Relaxed surfaces of BaTe2O6 (Cmcm)

Miller indices refer to the conventional cell with roughly a = 5.6 Å, b = 12.8 Å, c = 7.4 Å. A slab's termination, or an adsorbate's site, needn't be the most stable one. Unless it was free, the lattice is the bulk crystal's, which may come from another functional.

A (110) slab (6 Ba, 36 O and 12 Te atoms), relaxed in PBEsol:
54
Lattice="6.9732 0 0 0 7.3874 0 0 0 33.4992" pbc="T T F"
O 2.098 5.541 8.22
Te 3.877 5.541 8.548
O 3.883 4.027 9.733
O 3.883 7.054 9.733
Ba 0.793 5.541 10.62
O 6.36 0.368 10.934
O 6.36 3.326 10.934
O 3.887 1.847 11.418
Te 4.648 0.038 11.558
Te 4.648 3.656 11.558
O 5.195 5.541 11.716
O 2.839 4.08 12.184
O 2.839 7.001 12.184
Ba 0.772 1.847 13.029
O 0.848 5.541 13.174
O 5.271 0.302 13.387
O 5.271 3.391 13.387
Te 2.614 5.541 13.723
Te 4.523 1.847 14.618
O 1.87 3.926 14.941
O 1.87 7.155 14.941
O 6.259 1.847 15.265
Ba 6.118 5.541 15.427
O 4.301 0.393 16.17
O 4.301 3.301 16.17
Te 2.499 0 16.75
O 1.861 1.847 16.672
Te 2.499 3.694 16.75
O 3.137 5.541 16.827
O 0.697 4.086 17.329
O 0.697 6.995 17.329
Ba 5.853 1.847 18.072
O 5.712 5.541 18.234
O 3.128 0.232 18.558
O 3.128 3.461 18.558
Te 0.475 5.541 18.881
Te 2.384 1.847 19.776
O 6.699 3.996 20.112
O 6.699 7.085 20.112
O 4.15 1.847 20.326
Ba 4.225 5.541 20.47
O 2.159 0.387 21.315
O 2.159 3.307 21.315
O 6.776 1.847 21.783
Te 0.349 3.731 21.941
Te 0.349 7.35 21.941
O 1.111 5.541 22.081
O 5.61 4.061 22.566
O 5.61 7.02 22.566
Ba 4.205 1.847 22.879
O 1.115 0.333 23.766
O 1.115 3.36 23.766
Te 1.12 1.847 24.951
O 2.899 1.847 25.279

A (133) slab (12 Ba, 72 O and 24 Te atoms), relaxed in PBEsol with the first 39 atoms held:
108
Lattice="10.537 0 0 2.788 12.563 0 0 0 27.7269" pbc="T T F"
O 10.091 2.178 11.883
O 10.314 4.793 11.86
Te 4.442 11.428 12.009
O 6.541 8.115 12.134
O 6.319 5.5 12.158
O 6.325 11.39 12.442
O 10.76 10.025 12.622
Ba 3.941 7.147 12.837
O 10.916 7.2 12.799
O 7.979 3.353 12.907
Te 4.534 0.621 13.015
Te 6.095 3.776 13.005
Te 7.656 6.932 12.994
O 4.212 4.2 13.102
O 1.275 0.352 13.21
Ba 8.25 0.405 13.172
O 4.218 10.09 13.387
O 8.653 8.726 13.567
O 5.872 2.053 13.852
O 8.437 12.001 13.875
Te 10.537 8.688 14.001
O 1.877 2.76 14.149
O 2.1 5.375 14.126
O 12.421 8.65 14.434
O 6.319 7.286 14.614
Ba 10.036 4.408 14.829
O 6.474 4.461 14.791
O 3.537 0.613 14.899
Te 1.654 1.037 14.996
Te 3.215 4.192 14.986
Te 2.881 10.444 15.007
O 10.307 1.46 15.094
Ba 6.596 10.229 15.164
O 10.158 10.176 15.202
O 10.314 7.351 15.379
O 4.212 5.986 15.559
O 4.218 11.876 15.843
O 3.996 9.261 15.867
Te 6.095 5.948 15.992
O 4.041 8.118 7.657
O 2.086 1.203 7.917
Te 10.512 4.365 8.027
O 1.765 4.665 7.98
O 4.855 11.13 8.245
O 6.376 1.867 8.316
Te 2.921 6.657 8.83
Te 3.08 0.128 8.97
O 4.23 5.394 8.986
O 6.328 8.776 9.048
Te 4.542 9.338 9.041
O 7.488 11.834 9.011
Ba 9.948 0.136 9.18
O 9.868 5.772 9.197
O 2.708 10.001 9.174
O 10.386 2.976 9.326
Ba 6.505 6.343 9.566
O 4.014 1.654 9.93
Te 6 1.553 10.044
O 10.777 8.221 10.122
O 10.942 10.94 10.126
O 3.888 7.778 10.197
O 1.901 0.237 10.548
O 7.942 1.552 10.533
O 1.845 5.989 10.698
O 4.997 10.063 10.803
Te 12.048 9.706 10.936
Ba 8.187 9.962 10.91
Te 10.549 6.526 10.996
O 5.807 3.182 11.087
Te 8.924 3.334 11.058
O 8.665 6.978 11.106
O 5.926 0.207 11.388
Ba 2.038 3.212 11.461
O 2.574 11.532 11.562
O 8.302 2.74 15.938
O 7.935 0.07 16.121
O 7.95 5.865 16.395
O 1.813 4.473 16.464
O 2.024 1.66 16.798
Ba 5.72 1.694 16.838
O 12.462 10.514 16.896
O 8.585 11.065 16.913
Ba 2.077 7.365 17.002
Te 10.575 10.902 17.026
O 5.936 7.587 17.099
Te 9.005 7.785 17.089
Te 9.093 1.58 17.164
O 5.797 4.741 17.51
O 10.4 3.408 17.722
O 10.419 9.056 17.719
O 3.76 3.274 17.845
O 10.05 6.473 17.86
O 6.298 10.396 17.865
Te 1.748 3.245 18.016
O 7.796 2.159 18.428
Ba 4.504 12.11 18.514
O 4.438 0.243 18.719
O 4.091 6.665 18.695
Te 7.84 11.054 18.742
O 10.432 11.632 18.706
Ba 8.373 4.661 18.818
O 7.881 7.925 18.926
Te 5.984 7.591 19.049
O 2.247 4.836 19.097
Te 4.29 4.772 19.061
O 1.634 2.007 19.363
O 6.299 5.99 19.939
O 5.25 8.914 20.015

A (132) slab (10 Ba, 60 O and 20 Te atoms), relaxed in PBEsol with the first 32 atoms held:
90
Lattice="10.1587 0 0 1.7152 10.3965 0 0 0 29.2164" pbc="T T F"
O 2.043 6.757 12.544
Te 3.727 5.469 12.749
Ba 2.945 1.832 12.946
O 8.939 7.077 12.893
O 10.195 2.593 12.992
O 4.037 8.721 12.994
O 5.058 3.894 13.284
O 6.451 7.713 13.436
O 7.473 2.885 13.726
O 11.473 9.013 13.728
O 2.571 4.53 13.827
Ba 8.564 9.774 13.774
Te 7.782 6.137 13.971
O 9.467 4.849 14.176
Te 9.209 2.982 14.608
O 4.251 6.393 14.596
Te 4.987 8.181 14.608
O 5.722 9.969 14.62
O 8.95 1.116 15.04
Te 2.192 10.224 15.246
O 5.688 1.435 15.389
Ba 1.409 6.588 15.442
O 0.786 3.08 15.49
O 8.659 7.348 15.488
O 3.523 8.649 15.781
O 3.2 2.071 15.932
O 8.222 3.372 16.225
O 5.937 7.64 16.223
Ba 5.313 4.132 16.271
O 11.194 9.285 16.324
Te 4.531 0.496 16.467
O 7.931 9.604 16.673
O 4.187 8.039 8.028
O 3.069 3.276 8.204
O 1.544 8.85 8.217
Te 2.737 7.103 8.622
Ba 1.754 0.464 8.876
O 5.803 9.96 9.129
O 8.442 8.906 9.178
O 4.077 5.65 9.429
O 8.833 0.349 9.548
Te 10.253 8.82 9.483
O 10.479 6.95 9.557
Te 3.836 3.758 9.771
Te 5.409 0.511 10.079
Ba 6.06 7.633 10.225
O 0.456 2.328 10.348
O 5.673 3.889 10.334
O 3.806 1.873 10.403
O 3.108 8.086 10.401
O 8.146 3.075 10.973
Te 9.332 1.436 11.326
O 2.736 4.14 11.265
O 10.605 8.846 11.398
Ba 10.181 5.052 11.462
O 6.952 9.732 11.518
O 0.954 0.041 11.617
O 5.972 1.634 12.033
Te 6.575 3.407 12.089
O 7.21 5.235 12.092
Te 2.272 8.629 12.113
O 1.049 0.73 17.125
Te 1.684 2.558 17.128
Te 7.701 7.732 17.104
O 2.286 4.331 17.183
O 7.305 5.924 17.6
O 3.022 6.629 17.698
Ba 8.236 0.913 17.755
O 9.527 7.515 17.818
Te 9.085 4.529 17.89
O 5.522 1.825 17.951
O 10.271 2.89 18.243
O 4.453 4.092 18.814
O 6.866 8.275 18.816
O 2.585 2.076 18.882
O 7.802 3.637 18.868
Ba 3.914 8.729 18.992
Te 2.85 5.454 19.137
Te 4.423 2.207 19.445
O 9.584 5.616 19.669
Te 9.879 7.542 19.733
O 9.653 9.411 19.659
O 4.181 0.315 19.788
O 1.531 7.455 20.039
O 4.171 6.402 20.087
Ba 6.504 5.5 20.341
Te 7.236 9.259 20.595
O 5.189 2.689 21.012
O 8.429 7.511 20.999
O 5.787 8.322 21.188

A (010) slab (4 Ba, 24 O and 8 Te atoms), relaxed in PBEsol:
36
Lattice="5.5858 0 0 0 7.3874 0 0 0 29.2947" pbc="T T F"
Ba 0 1.847 8.313
O 2.793 1.847 8.471
O 1.29 0.381 10.063
O 4.296 0.381 10.063
O 1.29 3.312 10.063
O 4.296 3.312 10.063
Te 2.793 1.847 10.341
O 0 5.541 10.821
Te 0 0 11.461
Te 0 3.693 11.461
O 0 1.847 12.105
Te 2.793 5.541 12.508
O 1.332 4.013 12.809
O 4.254 4.013 12.809
O 1.332 7.068 12.809
O 4.254 7.068 12.809
Ba 2.793 1.847 14.291
O 2.793 5.541 14.352
O 0 1.847 14.943
Ba 0 5.541 15.004
O 1.461 0.32 16.486
O 4.125 0.32 16.486
O 1.461 3.374 16.486
O 4.125 3.374 16.486
Te 0 1.847 16.786
O 2.793 5.541 17.19
Te 2.793 0 17.834
Te 2.793 3.694 17.834
O 2.793 1.847 18.474
Te 0 5.541 18.953
O 1.503 4.075 19.232
O 4.083 4.075 19.232
O 1.503 7.006 19.232
O 4.083 7.006 19.232
O 0 5.541 20.824
Ba 2.793 5.541 20.982

A (133) slab (12 Ba, 72 O and 24 Te atoms), relaxed in PBEsol with the first 40 atoms held:
108
Lattice="10.537 0 0 2.788 12.563 0 0 0 28.0584" pbc="T T F"
Te 4.442 11.428 11.758
O 6.319 5.5 11.907
O 6.541 8.115 11.883
O 6.325 11.39 12.191
O 10.76 10.025 12.372
O 10.916 7.2 12.548
Ba 3.941 7.147 12.587
O 7.979 3.353 12.656
Te 7.656 6.932 12.743
Te 4.534 0.621 12.765
Te 6.095 3.776 12.754
Ba 8.25 0.405 12.921
O 4.212 4.2 12.852
O 1.275 0.352 12.96
O 4.218 10.09 13.136
O 8.653 8.726 13.317
O 5.872 2.053 13.601
O 8.437 12.001 13.625
Te 10.537 8.688 13.75
O 1.877 2.76 13.899
O 2.1 5.375 13.875
O 12.421 8.65 14.183
O 6.319 7.286 14.364
O 6.474 4.461 14.54
O 3.537 0.613 14.648
Ba 10.036 4.408 14.579
Te 1.654 1.037 14.746
Te 3.215 4.192 14.735
O 10.307 1.46 14.844
Te 2.881 10.444 14.757
Ba 6.596 10.229 14.913
O 10.158 10.176 14.952
O 10.314 7.351 15.128
O 4.212 5.986 15.309
O 3.996 9.261 15.616
O 4.218 11.876 15.593
Te 6.095 5.948 15.742
O 7.972 0.02 15.891
O 8.195 2.635 15.867
O 7.979 5.911 16.175
O 1.991 1.2 7.835
O 4.393 11.037 8.014
O 6.402 2.82 8.45
Te 3.196 0.08 8.6
Ba 10.014 0.164 8.733
Te 2.457 6.5 8.7
O 6.425 9.323 8.676
O 8.795 12.483 8.655
O 2.638 9.272 8.831
O 10.976 5.934 8.935
O 4.452 7.414 8.939
Te 4.595 9.359 8.859
O 3.326 4.903 9.07
O 10.352 2.632 9.245
Ba 6.016 5.147 9.244
O 4.085 1.578 9.6
Te 6.096 1.463 9.674
O 11.054 10.938 9.828
O 10.551 8.401 10.06
O 1.987 0.083 10.282
O 8.004 1.427 10.253
Ba 8.441 10.162 10.386
Ba 2.002 3.009 10.637
Te 9.114 3.153 10.579
O 2.132 6.838 10.606
Te 10.575 6.558 10.711
Te 12.049 9.647 10.677
O 4.608 9.743 10.734
O 8.67 6.709 10.794
O 5.724 3.109 10.962
O 5.917 0.319 11.286
O 2.6 11.532 11.3
O 10.652 4.83 11.45
O 10.086 2.212 11.858
Ba 5.693 1.584 16.264
O 1.819 4.503 16.347
O 1.92 1.619 16.586
Te 9.366 1.503 16.718
Ba 2.226 7.381 16.674
O 12.507 10.562 16.725
Te 10.616 10.829 16.725
O 5.873 7.59 16.832
Te 9.051 7.788 16.757
O 8.664 11.001 16.859
O 5.83 4.726 17.289
O 10.346 3.303 17.375
O 10.527 9.023 17.423
O 3.804 3.145 17.591
O 6.289 11.513 17.745
Te 1.753 3.173 17.774
O 9.924 6.528 17.772
O 7.968 1.864 18.383
Ba 3.92 11.904 18.433
O 7.645 8.717 18.451
Ba 8.273 4.599 18.565
O 4.194 6.568 18.609
O 10.692 11.384 18.604
Te 4.33 4.666 18.679
Te 6 7.808 18.744
Te 7.853 11.241 18.67
O 5.671 0.458 18.758
O 2.385 4.713 18.966
O 1.565 1.993 19.141
O 4.907 9.14 19.304
Te 7.921 0.469 19.702
O 6.731 6.414 19.658
O 9.739 0.307 19.902
O 5.296 3.959 20.005

A (041) slab (16 Ba, 96 O and 32 Te atoms), relaxed in PBEsol with the first 54 atoms held:
144
Lattice="11.1716 0 0 2.7929 16.0972 0 0 0 27.3429" pbc="T T F"
O 2.793 12.386 11.891
O 8.379 12.386 11.891
O 1.468 6.771 12.038
O 4.118 6.771 12.038
O 7.054 6.771 12.038
O 9.704 6.771 12.038
O 2.793 4.479 12.218
O 8.379 4.479 12.218
Te 2.793 2.536 12.378
Te 8.379 2.536 12.378
O 2.793 0.593 12.537
O 8.379 0.593 12.537
O 4.261 14.398 12.718
O 6.911 14.398 12.718
O 9.847 14.398 12.718
O 12.497 14.398 12.718
O 5.586 8.783 12.865
O 11.172 8.783 12.865
Ba 2.793 9.032 13.439
Ba 8.379 9.032 13.439
Te 2.793 13.116 13.578
Te 8.379 13.116 13.578
O 1.468 2.778 13.765
O 4.118 2.778 13.765
O 7.054 2.778 13.765
O 9.704 2.778 13.765
Te 5.586 15.243 13.844
Te 11.172 15.243 13.844
O 4.261 11.611 13.923
O 6.911 11.611 13.923
O 9.847 11.611 13.923
O 12.497 11.611 13.923
Te 5.586 1.273 14.109
Te 11.172 1.273 14.109
Ba 5.586 5.357 14.248
Ba 11.172 5.357 14.248
O 2.793 5.606 14.823
O 8.379 5.606 14.823
O 4.261 16.088 14.97
O 6.911 16.088 14.97
O 9.847 16.088 14.97
O 12.497 16.088 14.97
O 5.586 13.796 15.15
O 11.172 13.796 15.15
Te 5.586 11.853 15.31
Te 11.172 11.853 15.31
O 5.586 9.91 15.47
O 11.172 9.91 15.47
O 1.325 7.618 15.65
O 4.261 7.618 15.65
O 6.911 7.618 15.65
O 9.847 7.618 15.65
O 5.586 2.003 15.797
O 11.172 2.003 15.797
O 5.038 13.653 7.12
Te 9.143 11.679 7.61
O 2.163 9.126 7.835
O 10.988 12.183 7.908
O 12.811 14.178 7.934
O 9.641 9.753 8.002
Te 3.255 12.382 8.041
O 9.121 13.843 7.97
O 6.721 16.049 8.071
O 6.929 9.232 8.237
Te 10.986 14.201 8.32
O 10.769 16.063 8.265
Te 5.427 14.791 8.541
Ba 2.793 2.283 8.567
Ba 8.308 2.548 8.585
O 4.32 10.813 8.601
O 11.146 2.92 8.818
O 1.41 0.041 8.935
O 5.615 2.907 8.859
O 8.339 11.462 9.341
Te 8.309 9.374 9.42
Te 2.815 9.646 9.432
O 2.046 11.49 9.375
O 3.907 13.519 9.434
O 2.889 7.414 9.647
O 8.477 7.368 9.573
O 4.077 4.937 9.766
O 1.468 5.014 9.776
O 7.077 4.989 9.782
O 9.654 4.955 9.776
O 6.435 14.036 9.892
O 11.003 14.086 10.16
Te 11.192 3.761 10.449
Ba 8.501 15.389 10.432
Te 5.553 3.763 10.489
Ba 13.503 15.448 10.521
O 9.705 9.502 10.788
O 12.627 9.503 10.841
Te 8.379 5.931 10.879
Te 2.808 5.955 10.854
O 4.067 9.589 10.912
O 1.471 2.303 10.976
O 4.108 2.257 10.97
O 7.069 2.265 10.975
O 9.685 2.253 10.959
O 7.119 9.542 10.96
Te 11.196 8.041 11.179
Te 5.583 8.078 11.172
Ba 5.616 11.987 11.274
Ba 11.192 11.802 11.398
Ba 2.675 2.33 16.408
Ba 8.245 2.332 16.426
Te 2.752 6.358 16.506
Te 8.33 6.359 16.506
O 1.241 4.881 16.699
O 6.826 4.887 16.7
O 4.275 12.107 16.714
O 6.902 12.123 16.707
O 9.86 12.108 16.709
O 12.489 12.125 16.701
Te 5.575 8.444 16.82
Te 11.161 8.443 16.818
O 4.103 4.619 17.042
O 9.686 4.619 17.044
Te 2.801 10.606 17.16
Te 8.384 10.605 17.16
Ba 7.89 14.769 17.203
Ba 13.484 14.772 17.205
O 4.267 9.41 17.909
O 6.88 9.427 17.902
O 9.852 9.406 17.907
O 12.465 9.425 17.9
O 3.242 0.403 17.996
O 8.825 0.394 17.995
O 5.59 7.034 18.077
O 11.176 7.031 18.082
Te 5.622 4.757 18.196
Te 11.205 4.768 18.19
O 6.106 3 18.511
O 11.678 3.017 18.544
O 2.792 11.443 18.805
O 8.382 11.443 18.805
Ba 5.589 11.669 19.101
Ba 11.175 11.669 19.098
O 3.697 15.286 19.187
O 9.286 15.26 19.183
O 6.247 14.046 19.28
O 11.845 14.042 19.284
Te 5.441 15.722 19.596
Te 11.026 15.712 19.595

A (041) slab (16 Ba, 96 O and 32 Te atoms), relaxed in PBEsol with the first 54 atoms held:
144
Lattice="11.1716 0 0 2.7929 16.0972 0 0 0 27.3429" pbc="T T F"
O 2.793 12.386 11.891
O 8.379 12.386 11.891
O 1.468 6.771 12.038
O 4.118 6.771 12.038
O 7.054 6.771 12.038
O 9.704 6.771 12.038
O 2.793 4.479 12.218
O 8.379 4.479 12.218
Te 2.793 2.536 12.378
Te 8.379 2.536 12.378
O 2.793 0.593 12.537
O 8.379 0.593 12.537
O 4.261 14.398 12.718
O 6.911 14.398 12.718
O 9.847 14.398 12.718
O 12.497 14.398 12.718
O 5.586 8.783 12.865
O 11.172 8.783 12.865
Ba 2.793 9.032 13.439
Ba 8.379 9.032 13.439
Te 2.793 13.116 13.578
Te 8.379 13.116 13.578
O 1.468 2.778 13.765
O 4.118 2.778 13.765
O 7.054 2.778 13.765
O 9.704 2.778 13.765
Te 5.586 15.243 13.844
Te 11.172 15.243 13.844
O 4.261 11.611 13.923
O 6.911 11.611 13.923
O 9.847 11.611 13.923
O 12.497 11.611 13.923
Te 5.586 1.273 14.109
Te 11.172 1.273 14.109
Ba 5.586 5.357 14.248
Ba 11.172 5.357 14.248
O 2.793 5.606 14.823
O 8.379 5.606 14.823
O 4.261 16.088 14.97
O 6.911 16.088 14.97
O 9.847 16.088 14.97
O 12.497 16.088 14.97
O 5.586 13.796 15.15
O 11.172 13.796 15.15
Te 5.586 11.853 15.31
Te 11.172 11.853 15.31
O 5.586 9.91 15.47
O 11.172 9.91 15.47
O 1.325 7.618 15.65
O 4.261 7.618 15.65
O 6.911 7.618 15.65
O 9.847 7.618 15.65
O 5.586 2.003 15.797
O 11.172 2.003 15.797
O 5.041 13.673 7.136
Te 9.134 11.701 7.621
O 2.164 9.137 7.856
O 10.977 12.201 7.928
O 12.801 14.198 7.937
O 9.635 9.772 8.012
O 9.114 13.866 7.968
Te 3.252 12.406 8.053
O 6.72 16.077 8.09
O 6.938 9.254 8.24
Te 10.977 14.224 8.329
O 10.759 16.086 8.276
Ba 2.786 2.321 8.585
Ba 8.307 2.591 8.601
O 4.315 10.834 8.614
Te 5.424 14.818 8.554
O 11.147 2.941 8.845
O 1.4 0.065 8.933
O 5.614 2.924 8.886
Te 8.313 9.393 9.438
O 2.038 11.505 9.376
O 8.33 11.482 9.35
O 3.898 13.543 9.447
Te 2.815 9.665 9.456
O 8.477 7.391 9.581
O 2.897 7.441 9.663
O 1.468 5.032 9.772
O 4.077 4.952 9.764
O 7.073 5.007 9.779
O 9.654 4.971 9.771
O 6.433 14.067 9.907
O 10.993 14.113 10.169
Ba 8.494 15.461 10.415
Te 5.552 3.786 10.516
Te 11.192 3.784 10.478
Ba 13.485 15.498 10.519
O 9.702 9.526 10.804
Te 8.381 5.936 10.876
Te 2.807 5.96 10.851
O 12.631 9.523 10.86
O 4.076 9.608 10.922
O 9.685 2.249 10.966
O 1.47 2.302 10.984
O 4.113 2.253 10.981
O 7.065 2.262 10.985
O 7.109 9.556 10.964
Te 11.196 8.044 11.172
Te 5.583 8.076 11.169
Ba 5.622 12 11.269
Ba 11.186 11.819 11.393
Ba 2.827 2.127 16.399
Ba 8.162 2.277 16.474
Te 2.899 6.351 16.496
Te 8.223 6.387 16.486
O 6.813 4.911 16.694
O 4.262 12.107 16.698
O 6.908 12.106 16.693
O 9.852 12.108 16.686
O 12.478 12.135 16.695
O 1.224 4.702 16.832
Te 11.167 8.485 16.77
Te 5.573 8.482 16.864
O 4.133 4.613 16.989
Te 2.781 10.585 17.109
Te 8.392 10.555 17.111
Ba 13.722 14.844 17.089
Ba 8.141 14.585 17.153
O 9.572 4.529 17.439
O 8.753 0.216 17.931
O 9.862 9.323 17.915
O 12.464 9.317 17.913
O 4.264 9.427 17.923
O 6.891 9.415 17.929
O 5.552 7.019 18.015
O 4.108 0.537 18.186
Te 5.641 4.686 18.233
Te 11.167 5.068 18.172
O 11.125 6.955 18.179
O 1.365 0.294 18.281
O 6.202 2.945 18.4
O 8.395 11.416 18.749
O 2.759 11.408 18.762
Ba 5.577 11.667 19.045
O 5.897 14.136 18.964
Ba 11.16 11.907 19.051
O 9.798 14.325 19.11
O 12.531 14.163 19.432
Te 5.617 15.959 19.356
Te 11.202 15.48 19.568
O 11.576 4.472 19.805

A (011) slab (16 Ba, 96 O and 32 Te atoms), relaxed in PBEsol with the first 58 atoms held:
144
Lattice="11.1716 0 0 0 14.7606 0 0 0 28.5913" pbc="T T F"
Ba 0 5.215 11.973
Ba 5.586 5.215 11.973
O 2.793 12.673 12.018
O 8.379 12.673 12.018
Te 2.793 1.834 12.152
Te 8.379 1.834 12.152
Te 0 9.215 12.152
Te 5.586 9.215 12.152
O 2.793 5.757 12.286
O 8.379 5.757 12.286
Ba 0 13.215 12.331
Ba 5.586 13.215 12.331
O 1.325 10.564 12.553
O 4.261 10.564 12.553
O 6.911 10.564 12.553
O 9.847 10.564 12.553
O 1.468 2.855 13.122
O 4.118 2.855 13.122
O 7.054 2.855 13.122
O 9.704 2.855 13.122
Te 2.793 7.348 13.207
Te 8.379 7.348 13.207
O 2.793 0.369 13.438
O 8.379 0.369 13.438
O 0 8.831 14.064
O 5.586 8.831 14.064
Te 0 1.852 14.296
Te 5.586 1.852 14.296
O 1.325 6.345 14.381
O 4.261 6.345 14.381
O 6.911 6.345 14.381
O 9.847 6.345 14.381
O 1.468 13.397 14.949
O 4.118 13.397 14.949
O 7.054 13.397 14.949
O 9.704 13.397 14.949
O 0 3.444 15.216
O 5.586 3.444 15.216
Ba 2.793 10.746 15.171
Ba 8.379 10.746 15.171
Te 0 7.366 15.35
Te 5.586 7.366 15.35
Te 2.793 14.746 15.35
Te 8.379 14.746 15.35
Ba 2.793 3.986 15.529
Ba 8.379 3.986 15.529
O 0 11.288 15.484
O 5.586 11.288 15.484
O 1.468 1.335 15.751
O 4.118 1.335 15.751
O 7.054 1.335 15.751
O 9.704 1.335 15.751
O 1.325 8.387 16.319
O 4.261 8.387 16.319
O 6.911 8.387 16.319
O 9.847 8.387 16.319
Te 0 12.88 16.404
Te 5.586 12.88 16.404
O 4.972 11.252 7.424
O 10.642 11.308 7.411
O 10.541 7.135 7.972
Te 11.094 5.39 8.055
O 1.345 2.528 8.45
O 7.032 2.002 8.534
O 7.211 9.764 8.544
O 4.025 1.954 8.594
O 9.654 2.125 8.557
O 1.696 9.812 8.605
O 5.697 5.545 8.68
Te 2.943 3.536 8.83
Te 8.277 3.485 8.821
Te 0.254 10.922 8.978
Te 5.82 10.92 8.971
O 0.089 0.103 9.142
Ba 8.499 14.268 9.145
O 1.445 5.525 9.18
Ba 2.921 14.21 9.186
O 5.591 14.664 9.312
Ba 8.411 7.677 9.387
O 9.936 4.896 9.499
O 6.851 5.329 9.512
O 4.535 5.384 9.494
Ba 2.878 7.717 9.462
O 6.994 12.151 9.844
Te 5.608 1.641 9.942
Te 0.004 1.792 9.876
O 1.382 12.165 9.9
O 4.424 11.993 10.031
O 9.999 12.016 10.011
O 5.188 9.482 10.204
O 10.778 9.512 10.217
O 2.824 3.338 10.772
O 8.24 3.276 10.772
Te 2.906 11.09 11.066
Te 8.502 11.1 11.05
O 1.514 0.825 11.16
O 7.072 0.757 11.237
O 9.717 0.819 11.205
O 4.14 0.777 11.278
O 1.333 7.89 11.685
O 6.911 7.888 11.697
O 4.287 7.808 11.816
O 9.885 7.797 11.807
O 5.371 5.879 16.644
O 10.961 5.878 16.638
O 2.604 14.37 17.279
O 8.514 14.378 17.276
O 4.055 11.903 17.399
O 7.108 11.895 17.413
Te 2.75 7.412 17.616
Te 8.308 7.418 17.613
O 9.635 11.841 17.621
O 1.529 11.83 17.658
O 1.683 4.6 17.937
O 7.259 4.558 17.914
Ba 5.695 1.623 18.106
O 4.359 3.987 18.269
O 9.939 4.017 18.307
Ba 11.156 9.679 18.343
O 2.86 9.051 18.445
O 8.433 9.058 18.438
Ba 5.573 9.716 18.452
Te 5.553 5.51 18.568
Te 11.141 5.533 18.559
Te 2.897 12.911 18.604
Te 8.283 12.916 18.6
Ba 0.13 0.808 18.755
O 1.071 7.119 18.802
O 6.655 7.103 18.81
O 9.674 6.6 19.146
O 4.37 14.168 19.15
O 4.077 6.567 19.151
O 6.827 14.158 19.19
O 7.881 2.315 19.427
O 2.11 2.298 19.486
Te 8.185 4.109 19.615
Te 2.494 4.081 19.652
O 1.657 13.632 19.733
O 9.542 13.612 19.719
O 4.102 11.823 19.965
O 7.028 11.803 19.973
O 6.202 4.726 20.19
O 0.621 4.777 20.22
Te 5.585 13.12 20.357

A (151) slab (10 Ba, 60 O and 20 Te atoms), relaxed in PBEsol with the first 36 atoms held:
90
Lattice="9.2615 0 0 0.8391 12.8413 0 0 0 26.6647" pbc="T T F"
Te 5.47 9.662 11.238
Ba 7.366 3.063 11.548
O 6.516 0.179 11.586
O 2.323 0.622 11.84
O 6.007 7.892 11.801
O 1.986 8.137 11.941
Te 4.419 0.261 11.957
O 5.681 5.307 12.114
O 6.943 10.317 12.334
Te 8.416 11.594 12.346
O 9.05 0.03 12.359
O 1.05 5.04 12.579
Te 2.312 10.087 12.736
O 4.745 2.211 12.751
O 0.725 2.455 12.892
O 4.409 9.726 12.853
Ba 8.628 7.284 13.144
O 9.477 10.168 13.106
Te 1.262 0.686 13.455
O 3.147 4.044 13.803
Ba 3.997 6.928 13.765
O 2.638 11.757 14.018
O 8.215 4.487 14.057
Te 1.05 4.126 14.174
O 7.879 12.002 14.158
O 2.312 9.172 14.331
O 2.735 1.341 14.551
Te 4.208 2.618 14.563
O 5.681 3.895 14.576
O 6.943 8.905 14.796
Te 7.366 1.11 14.953
O 1.376 6.075 14.968
O 0.201 0.749 15.07
O 6.617 6.32 15.109
O 5.269 1.192 15.323
Ba 5.259 11.149 15.361
O 0.691 5.103 7.693
Te 5.754 4.019 7.841
O 6.569 2.375 7.945
O 7.217 5.235 7.886
O 8.611 10.49 7.973
Te 0.228 2.55 8.246
O 8.436 7.571 8.367
O 3.074 7.164 8.462
O 1.933 2.131 8.852
Ba 7.242 12.701 8.876
Te 8.859 5.751 9.004
O 8.73 1.025 9.115
Te 8.654 9.307 9.347
O 1.408 9.243 9.467
O 6.591 9.627 9.65
O 9.023 3.765 9.715
O 5.256 4.185 9.674
Ba 2.167 12.184 9.725
Te 2.5 7.675 10.1
O 3.94 9.107 10.194
O 0.919 6.477 10.254
O 4.467 1.197 10.365
Te 5.608 6.255 10.533
O 8.972 11.192 10.549
O 7.73 5.822 10.566
O 4.963 11.467 10.672
Ba 2.825 3.593 10.959
O 3.589 6.328 11.052
Te 7.163 4.624 15.702
Ba 9.696 10.651 15.904
O 9.116 7.918 16.013
O 7.744 2.8 16.218
O 3.641 2.969 16.359
O 2.776 7.467 16.393
O 7.357 0.217 16.566
Te 7.049 8.316 16.562
O 8.741 5.204 16.835
Te 0.987 6.548 16.781
O 4.969 8.814 16.931
O 7.485 10.043 17.136
O 2.737 10.666 17.234
Ba 1.044 2.481 17.255
O 6.131 4.489 17.328
O 1.95 4.958 17.446
Te 4.035 4.914 17.476
O 4.818 12.59 17.696
Ba 5.582 1.767 17.975
Te 3.455 8.237 18.02
O 1.195 7.431 18.413
Te 3.338 11.858 18.534
O 1.277 0.381 18.629
O 4.236 6.572 18.625
O 4.023 3.714 18.851
O 3.709 10.974 20.05
